Relaxed structures: Im-3m Na(110) on Cmc21 Si2N2O(010)

11 cells of Na(110) on 3 of Si2N2O(010), with [1-12] along [101]; the film is strained by −1.0% and −4.2% in the plane and +2.1% along its normal. The learned potential PET-MAD placed the film on the substrate, for up to three pairs of terminations. DFT then relaxed up to 6 Å on each side of the interface, with the rest of the substrate held and the rest of the film rigid, and the same atoms of each slab alone.

The interface (N84Na44O42Si84), relaxed in r2SCAN+rVV10:
254
Lattice="4.8488 8.8743 0 -9.6977 8.8743 0 0 0 43.2" pbc="T T F"
N -1.702 2.575 7.222
O -4.429 4.437 7.206
O 0.42 4.437 7.206
N -6.549 6.303 7.217
N -1.7 6.303 7.217
N 3.148 6.303 7.217
N -6.551 11.449 7.222
N -1.703 11.449 7.222
O -4.429 13.311 7.206
Si -0.199 2.983 7.578
Si -5.047 5.891 7.577
Si -0.198 5.891 7.577
Si -5.048 11.858 7.578
Si -0.199 11.858 7.578
Si -5.047 14.765 7.577
O -7.172 8.875 8.114
O -2.323 8.875 8.114
O 2.526 8.875 8.114
Si -7.256 7.27 8.383
Si -2.407 7.27 8.383
Si 2.442 7.27 8.383
Si -7.257 10.48 8.385
Si -2.408 10.48 8.385
Si 2.441 10.48 8.385
N 0.771 2.058 8.602
N -4.077 6.817 8.6
N 0.772 6.817 8.6
N -4.077 10.932 8.602
N 0.771 10.932 8.602
N -4.077 15.691 8.6
N -1.68 1.896 9.969
N -6.528 6.978 9.969
N -1.679 6.978 9.969
N 3.17 6.978 9.969
N -6.528 10.77 9.969
N -1.68 10.77 9.969
Si -0.002 1.571 10.097
Si -4.85 7.303 10.095
Si -0.001 7.303 10.095
Si -4.851 10.445 10.097
Si -0.002 10.445 10.097
Si -4.85 16.177 10.095
O -9.392 8.874 10.339
O -4.543 8.874 10.339
O 0.305 8.874 10.339
O -2.184 4.436 10.839
O -7.032 13.311 10.839
O -2.184 13.311 10.839
Si -2.422 2.857 11.182
Si -2.422 6.016 11.183
Si 2.427 6.016 11.183
Si -7.271 11.732 11.182
Si -2.422 11.732 11.182
Si -2.422 14.89 11.183
N 0.75 2.496 11.339
N -4.098 6.38 11.339
N 0.751 6.38 11.339
N -4.098 11.37 11.339
N 0.75 11.37 11.339
N -4.098 15.254 11.339
N -1.675 2.507 12.7
N -6.524 6.367 12.7
N -1.675 6.367 12.7
N 3.174 6.367 12.7
N -6.524 11.381 12.7
N -1.675 11.381 12.7
Si -0.001 2.869 12.848
Si -4.85 6.005 12.848
Si -0.001 6.005 12.848
Si -4.85 11.743 12.848
Si -0.001 11.743 12.848
Si -4.85 14.879 12.848
O -4.594 4.437 13.188
O 0.255 4.437 13.188
O -4.594 13.311 13.188
O -7.019 8.874 13.592
O -2.17 8.874 13.592
O 2.679 8.874 13.592
Si -7.274 7.306 13.932
Si -2.425 7.306 13.932
Si 2.423 7.306 13.932
Si -7.274 10.442 13.932
Si -2.425 10.442 13.932
Si 2.423 10.442 13.932
N 0.749 1.93 14.08
N -4.1 6.944 14.08
N 0.749 6.944 14.08
N -4.1 10.805 14.08
N 0.749 10.805 14.08
N -4.1 15.818 14.08
N -1.675 1.93 15.445
N -6.524 6.944 15.445
N -1.675 6.944 15.445
N 3.174 6.944 15.445
N -6.524 10.805 15.445
N -1.675 10.805 15.445
Si -0.001 1.568 15.592
Si -4.85 7.306 15.592
Si -0.001 7.306 15.592
Si -4.85 10.442 15.592
Si -0.001 10.442 15.592
Si -4.85 16.181 15.592
O -9.443 8.874 15.933
O -4.594 8.874 15.933
O 0.255 8.874 15.933
O -2.17 4.437 16.336
O -7.019 13.311 16.336
O -2.17 13.311 16.336
Si -2.425 2.869 16.677
Si -2.425 6.005 16.677
Si 2.423 6.005 16.677
Si -7.274 11.743 16.677
Si -2.425 11.743 16.677
Si -2.426 14.879 16.677
N 0.749 2.507 16.824
N -4.1 6.367 16.824
N 0.749 6.367 16.824
N -4.1 11.381 16.824
N 0.749 11.381 16.824
N -4.1 15.242 16.824
N -1.675 2.507 18.189
N -6.524 6.367 18.189
N -1.675 6.367 18.189
N 3.174 6.367 18.189
N -6.524 11.381 18.189
N -1.675 11.381 18.189
Si -0.001 2.869 18.337
Si -4.85 6.005 18.337
Si -0.001 6.005 18.337
Si -4.85 11.743 18.337
Si -0.001 11.743 18.337
Si -4.85 14.879 18.337
O -4.594 4.437 18.677
O 0.255 4.437 18.677
O -4.594 13.311 18.677
O -7.019 8.874 19.081
O -2.17 8.874 19.081
O 2.679 8.874 19.081
Si -7.274 7.306 19.422
Si -2.425 7.306 19.422
Si 2.423 7.306 19.422
Si -7.274 10.442 19.422
Si -2.425 10.442 19.422
Si 2.423 10.442 19.422
N 0.749 1.93 19.569
N -4.1 6.944 19.569
N 0.749 6.944 19.569
N -4.1 10.805 19.569
N 0.749 10.805 19.569
N -4.1 15.818 19.569
N -1.681 1.906 20.939
N -6.519 6.941 20.93
N -1.672 6.937 20.924
N 3.17 6.952 20.948
N -6.525 10.802 20.945
N -1.685 10.796 20.949
Si 0.003 1.572 21.088
Si -4.845 7.317 21.071
Si 0.003 7.305 21.074
Si -4.851 10.457 21.089
Si -0.005 10.483 21.082
Si -4.858 16.19 21.079
O -9.421 8.872 21.43
O -4.592 8.877 21.435
O 0.223 8.89 21.464
O -2.159 4.401 21.814
O -7.052 13.318 21.816
O -2.166 13.288 21.817
Si -2.422 5.952 22.115
Si -2.434 14.84 22.111
Si -2.417 2.827 22.209
Si 2.421 6.01 22.199
Si -7.268 11.743 22.203
Si -2.427 11.716 22.216
N 0.756 2.496 22.309
N -4.09 6.363 22.296
N 0.745 6.401 22.32
N -4.105 11.389 22.316
N 0.728 11.43 22.306
N -4.091 15.253 22.323
N -6.524 6.411 23.649
N -1.676 6.405 23.63
N -1.667 2.467 23.698
N 3.155 6.312 23.741
N -6.517 11.445 23.734
N -1.683 11.45 23.745
Si 0.002 2.801 23.846
Si -4.823 6.076 23.842
Si 0.015 6.029 23.864
Na 0.247 8.893 23.883
Si -4.814 11.672 23.885
Si 0.016 11.77 23.882
Si -4.87 14.873 23.857
O 0.194 4.432 24.111
O -4.693 4.513 24.237
O -4.526 13.305 24.213
Si -7.541 7.503 24.454
Si -2.617 7.486 24.51
O 2.56 8.87 24.589
O -2.018 8.936 24.667
O -6.974 8.939 24.757
N -4.099 7.039 25.044
N 0.726 10.844 25.041
N 0.777 2.074 25.143
N 0.717 6.873 25.108
Si 2.389 7.287 25.132
Si 2.386 10.515 25.102
N -4.074 10.832 25.128
N -4.083 15.8 25.075
Si -2.386 10.595 25.195
Si -7.255 10.661 25.2
Na 2.086 4.525 25.411
Na -2.482 13.399 25.41
Na 4.636 8.986 25.818
Na -5.052 8.911 26.035
Na -0.524 2.964 26.958
Na -3.587 6.013 27.192
Na 0.56 11.361 27.222
Na -5.21 11.629 27.169
Na -5.158 15.255 27.216
Na 0.446 7.029 27.41
Na -2.205 9.998 28.034
Na 2.951 9.042 29.763
Na -8.275 10.929 30.035
Na 2.723 5.255 30.108
Na -1.738 4.037 30.155
Na -5.14 5.521 30.237
Na -5.037 9.257 30.177
Na -3.432 12.554 30.161
Na -3.454 16.18 30.237
Na -1.703 7.54 30.281
Na -0.017 10.705 30.578
Na -1.879 2.02 33.186
Na 0.766 4.44 33.186
Na -2.32 6.054 33.186
Na 3.411 6.861 33.186
Na -5.405 7.667 33.186
Na 0.325 8.474 33.186
Na -8.491 9.281 33.186
Na -2.761 10.088 33.186
Na -5.846 11.701 33.186
Na -0.116 12.508 33.186
Na -3.201 14.121 33.186
Na 0.991 2.425 36.138
Na -2.094 4.038 36.138
Na -5.18 5.652 36.138
Na 0.551 6.459 36.138
Na -2.535 8.072 36.138
Na 3.195 8.879 36.138
Na -5.621 9.686 36.138
Na 0.11 10.492 36.138
Na -2.976 12.106 36.138
Na -6.061 13.72 36.138
Na -3.417 16.14 36.138

The strained slab of Im-3m Na(110) alone (Na44), relaxed in r2SCAN+rVV10:
44
Lattice="4.8488 8.8743 0 -9.6977 8.8743 0 0 0 22.4" pbc="T T F"
Na -1.905 2.085 6.759
Na 0.739 4.505 6.759
Na -2.346 6.119 6.759
Na 3.384 6.926 6.759
Na -5.432 7.733 6.759
Na 0.299 8.539 6.759
Na -8.518 9.346 6.759
Na -2.787 10.153 6.759
Na -5.873 11.766 6.759
Na -0.142 12.573 6.759
Na -3.228 14.187 6.759
Na 0.954 2.487 9.711
Na -2.132 4.101 9.711
Na -5.217 5.714 9.711
Na 0.513 6.521 9.711
Na -2.572 8.135 9.711
Na 3.158 8.941 9.711
Na -5.658 9.748 9.711
Na 0.072 10.555 9.711
Na -3.013 12.168 9.711
Na -6.099 13.782 9.711
Na -3.454 16.202 9.711
Na -1.909 2.083 12.689
Na 0.736 4.503 12.689
Na -2.349 6.116 12.689
Na 3.381 6.923 12.689
Na -5.435 7.73 12.689
Na 0.295 8.537 12.689
Na -8.521 9.343 12.689
Na -2.79 10.15 12.689
Na -5.876 11.764 12.689
Na -0.145 12.57 12.689
Na -3.231 14.184 12.689
Na 0.962 2.487 15.641
Na -2.124 4.101 15.641
Na -5.209 5.714 15.641
Na 0.521 6.521 15.641
Na -2.565 8.135 15.641
Na 3.166 8.941 15.641
Na -5.65 9.748 15.641
Na 0.08 10.555 15.641
Na -3.005 12.168 15.641
Na -6.091 13.782 15.641
Na -3.446 16.202 15.641
